Relaxed structures: F-43m GaSb(110) on Cmcm CaPtO3(110)

3 cells of GaSb(110) on 2 of CaPtO3(110), with [1-1-2] along [001]; the film is strained by −1.7% and −2.3% in the plane and +1.4% along its normal. The learned potential PET-MAD placed the film on the substrate, for up to three pairs of terminations. DFT then relaxed up to 6 Å on each side of the interface, with the rest of the substrate held and the rest of the film rigid, and the same atoms of each slab alone.

The strained slab of F-43m GaSb(110) alone (33 Ga and 33 Sb atoms), relaxed in r2SCAN+rVV10:
66
Lattice="0 7.3569 0 -10.3379 0 0 0 0 35.84" pbc="T T F"
Sb -3.658 0.407 6.684
Sb -7.104 2.86 6.684
Sb -0.212 5.312 6.684
Ga -6.135 0.572 7.473
Ga -9.58 3.024 7.473
Ga -2.688 5.476 7.473
Ga -2.976 1.391 9.069
Ga -6.422 3.843 9.069
Ga -9.868 6.295 9.069
Sb -0.357 1.43 9.21
Sb -3.804 3.882 9.21
Sb -7.249 6.335 9.21
Sb -3.782 0.239 11.325
Sb -7.228 2.692 11.325
Sb -0.337 5.144 11.325
Ga -6.395 0.208 11.38
Ga -9.841 2.66 11.38
Ga -2.949 5.112 11.379
Ga -2.96 1.422 13.541
Sb -0.35 1.445 13.541
Ga -6.406 3.874 13.541
Sb -3.796 3.897 13.541
Ga -9.852 6.326 13.541
Sb -7.242 6.35 13.541
Ga -6.406 0.196 15.73
Sb -3.796 0.219 15.731
Ga -9.852 2.648 15.73
Sb -7.242 2.671 15.731
Ga -2.96 5.1 15.73
Sb -0.35 5.123 15.731
Ga -2.96 1.422 17.92
Sb -0.35 1.445 17.921
Ga -6.406 3.874 17.92
Sb -3.796 3.897 17.921
Ga -9.852 6.326 17.92
Sb -7.242 6.35 17.921
Ga -6.406 0.196 20.11
Sb -3.796 0.219 20.11
Ga -9.852 2.648 20.11
Sb -7.242 2.671 20.11
Ga -2.96 5.1 20.11
Sb -0.35 5.123 20.11
Ga -2.96 1.422 22.3
Sb -0.35 1.445 22.3
Ga -6.406 3.874 22.3
Sb -3.796 3.897 22.3
Ga -9.852 6.326 22.3
Sb -7.242 6.35 22.3
Ga -6.391 0.207 24.467
Sb -3.777 0.239 24.513
Ga -9.837 2.66 24.467
Sb -7.223 2.691 24.513
Ga -2.945 5.112 24.467
Sb -0.331 5.144 24.513
Sb -0.353 1.437 26.631
Sb -3.799 3.89 26.631
Sb -7.245 6.342 26.631
Ga -2.973 1.398 26.781
Ga -6.419 3.85 26.781
Ga -9.865 6.302 26.781
Ga -6.131 0.576 28.362
Ga -9.577 3.028 28.362
Ga -2.685 5.481 28.362
Sb -3.66 0.404 29.159
Sb -7.106 2.856 29.159
Sb -0.214 5.308 29.159

The interface (32 Ca, 33 Ga, 96 O, 32 Pt and 33 Sb atoms), relaxed in r2SCAN+rVV10:
226
Lattice="0 7.3569 0 -10.3379 0 0 0 0 61.44" pbc="T T F"
O -9.605 0.928 6.944
O -4.436 0.928 6.944
O -7.191 4.321 7.501
O -2.022 4.321 7.501
Ca -6.016 2.398 7.614
Ca -0.847 2.398 7.614
O -9.485 5.71 8.199
O -4.316 5.71 8.199
Pt -8.913 0.264 8.564
Pt -3.744 0.264 8.564
Pt -8.693 3.95 8.629
Pt -3.524 3.95 8.629
O -7.96 2.01 8.738
O -2.792 2.01 8.738
Ca -6.332 5.598 9.219
Ca -1.163 5.598 9.219
O -5.327 3.416 9.692
O -0.158 3.416 9.692
O -5.32 0.347 9.77
O -0.151 0.347 9.77
O -8.115 3.99 10.533
O -2.946 3.99 10.533
O -8.075 7.033 10.464
O -2.906 7.033 10.464
Ca -6.946 1.832 10.802
Ca -1.777 1.832 10.802
O -5.365 5.515 11.33
O -0.196 5.515 11.33
Pt -9.793 3.674 11.602
Pt -4.623 3.674 11.602
Pt -9.754 7.351 11.611
Pt -4.585 7.351 11.611
O -8.997 1.837 11.838
O -3.828 1.837 11.838
Ca -7.418 5.553 12.311
Ca -2.249 5.553 12.311
O -6.296 0.347 12.704
O -1.127 0.347 12.704
O -6.296 3.331 12.704
O -1.127 3.331 12.704
O -9.044 4.026 13.477
O -3.875 4.026 13.477
O -9.044 7.009 13.477
O -3.875 7.009 13.477
Ca -7.898 1.839 13.842
Ca -2.729 1.839 13.842
O -6.342 5.518 14.339
O -1.173 5.518 14.339
Pt -5.563 0 14.587
Pt -0.394 0 14.587
Pt -5.563 3.679 14.587
Pt -0.394 3.679 14.587
O -9.953 1.839 14.836
O -4.784 1.839 14.836
Ca -8.398 5.518 15.332
Ca -3.228 5.518 15.332
O -7.251 0.347 15.698
O -2.082 0.347 15.698
O -7.251 3.331 15.698
O -2.082 3.331 15.698
O -9.999 4.026 16.47
O -4.83 4.026 16.47
O -9.999 7.009 16.47
O -4.83 7.009 16.47
Ca -8.853 1.839 16.836
Ca -3.684 1.839 16.836
O -7.297 5.518 17.332
O -2.128 5.518 17.332
Pt -6.518 0 17.581
Pt -1.349 0 17.581
Pt -6.518 3.679 17.581
Pt -1.349 3.679 17.581
O -5.739 1.839 17.829
O -0.57 1.839 17.829
Ca -9.352 5.518 18.326
Ca -4.184 5.518 18.326
O -8.206 0.347 18.691
O -3.037 0.347 18.691
O -8.206 3.331 18.691
O -3.037 3.331 18.691
O -5.785 4.026 19.464
O -0.616 4.026 19.464
O -5.785 7.009 19.464
O -0.616 7.009 19.464
Ca -9.808 1.839 19.829
Ca -4.639 1.839 19.829
O -8.252 5.518 20.326
O -3.083 5.518 20.326
Pt -7.473 0 20.574
Pt -2.304 0 20.574
Pt -7.473 3.679 20.574
Pt -2.304 3.679 20.574
O -6.694 1.839 20.823
O -1.525 1.839 20.823
Ca -10.307 5.518 21.319
Ca -5.138 5.518 21.319
O -9.161 0.347 21.684
O -3.992 0.347 21.684
O -9.161 3.331 21.684
O -3.992 3.331 21.684
O -6.74 4.026 22.457
O -1.571 4.026 22.457
O -6.74 7.009 22.457
O -1.571 7.009 22.457
Ca -5.594 1.839 22.823
Ca -0.425 1.839 22.823
O -9.207 5.518 23.319
O -4.038 5.518 23.319
Pt -8.428 0 23.567
Pt -3.259 0 23.567
Pt -8.428 3.679 23.567
Pt -3.259 3.679 23.567
O -7.649 1.839 23.816
O -2.48 1.839 23.816
Ca -6.093 5.518 24.312
Ca -0.925 5.518 24.312
O -10.116 0.347 24.678
O -4.947 0.347 24.678
O -10.116 3.331 24.678
O -4.947 3.331 24.678
O -7.689 4.011 25.44
O -2.547 4.028 25.446
O -7.671 6.997 25.425
O -2.544 7.016 25.439
Ca -6.561 1.829 25.849
Ca -1.389 1.788 25.805
O -10.148 5.506 26.275
O -4.958 5.533 26.302
Pt -9.389 3.653 26.509
Pt -4.217 0.022 26.589
Pt -4.228 3.682 26.598
Pt -9.341 7.334 26.551
O -8.6 1.822 26.826
O -3.45 1.855 26.838
Ca -1.933 5.515 27.213
Ca -6.969 5.477 27.261
O -0.771 3.317 27.496
O -0.689 0.394 27.622
O -5.904 3.32 27.697
O -5.866 0.361 27.755
O -8.383 6.939 28.277
O -8.672 3.89 28.367
O -3.49 4.037 28.526
O -3.466 7.069 28.465
Ca -2.462 1.872 28.84
Ca -7.597 1.806 28.901
O -0.762 5.361 29.04
O -5.955 5.556 29.354
Pt -0.011 3.462 29.465
Pt -0.261 7.233 29.51
Pt -5.142 3.792 29.734
Pt -5.123 7.332 29.667
O -9.733 1.661 29.904
Ca -8.355 5.459 29.921
O -4.394 1.859 30.161
Ca -2.405 5.465 30.47
O -1.542 3.162 30.703
O -6.968 3.519 30.694
O -10.333 6.159 31.207
O -4 6.967 31.306
Ga -3.778 1.351 32
Sb -7.075 7.142 32.106
Sb -1.172 1.971 32.338
Sb -4.332 3.981 32.397
Ga -6.841 4.383 32.362
Ga -9.757 7.319 32.476
Ga -0.169 3.356 34.41
Ga -3.382 5.62 34.359
Sb -0.738 5.905 34.44
Ga -6.795 0.816 34.527
Sb -7.882 3.219 34.456
Sb -4.217 0.733 34.584
Sb -0.812 2.077 36.644
Ga -6.897 4.426 36.604
Sb -4.256 4.463 36.598
Sb -7.733 6.913 36.644
Ga -3.391 2.003 36.701
Ga 0 6.944 36.698
Ga -6.88 0.775 38.834
Sb -4.271 0.798 38.835
Ga -10.326 3.227 38.834
Sb -7.717 3.25 38.835
Ga -3.434 5.679 38.834
Sb -0.825 5.702 38.835
Ga -3.434 2.001 41.024
Sb -0.825 2.024 41.025
Ga -6.88 4.453 41.024
Sb -4.271 4.476 41.025
Ga -10.326 6.905 41.024
Sb -7.717 6.929 41.025
Ga -6.88 0.775 43.214
Sb -4.271 0.798 43.214
Ga -10.326 3.227 43.214
Sb -7.717 3.25 43.214
Ga -3.434 5.679 43.214
Sb -0.825 5.702 43.214
Ga -3.434 2.001 45.404
Sb -0.825 2.024 45.404
Ga -6.88 4.453 45.404
Sb -4.271 4.476 45.404
Ga -10.326 6.905 45.404
Sb -7.717 6.929 45.404
Ga -6.88 0.775 47.593
Sb -4.271 0.798 47.594
Ga -10.326 3.227 47.593
Sb -7.717 3.25 47.594
Ga -3.434 5.679 47.593
Sb -0.825 5.702 47.594
Ga -3.42 2.012 49.761
Sb -0.806 2.044 49.807
Ga -6.866 4.465 49.761
Sb -4.252 4.497 49.807
Ga -10.312 6.917 49.761
Sb -7.698 6.949 49.807
Sb -4.274 0.79 51.925
Sb -7.719 3.243 51.925
Sb -0.828 5.695 51.925
Ga -6.894 0.75 52.075
Ga -0.002 3.203 52.075
Ga -3.448 5.655 52.075
Ga -3.16 2.381 53.656
Ga -6.606 4.833 53.656
Ga -10.052 7.286 53.656
Sb -0.689 2.209 54.452
Sb -4.135 4.661 54.452
Sb -7.581 7.113 54.452
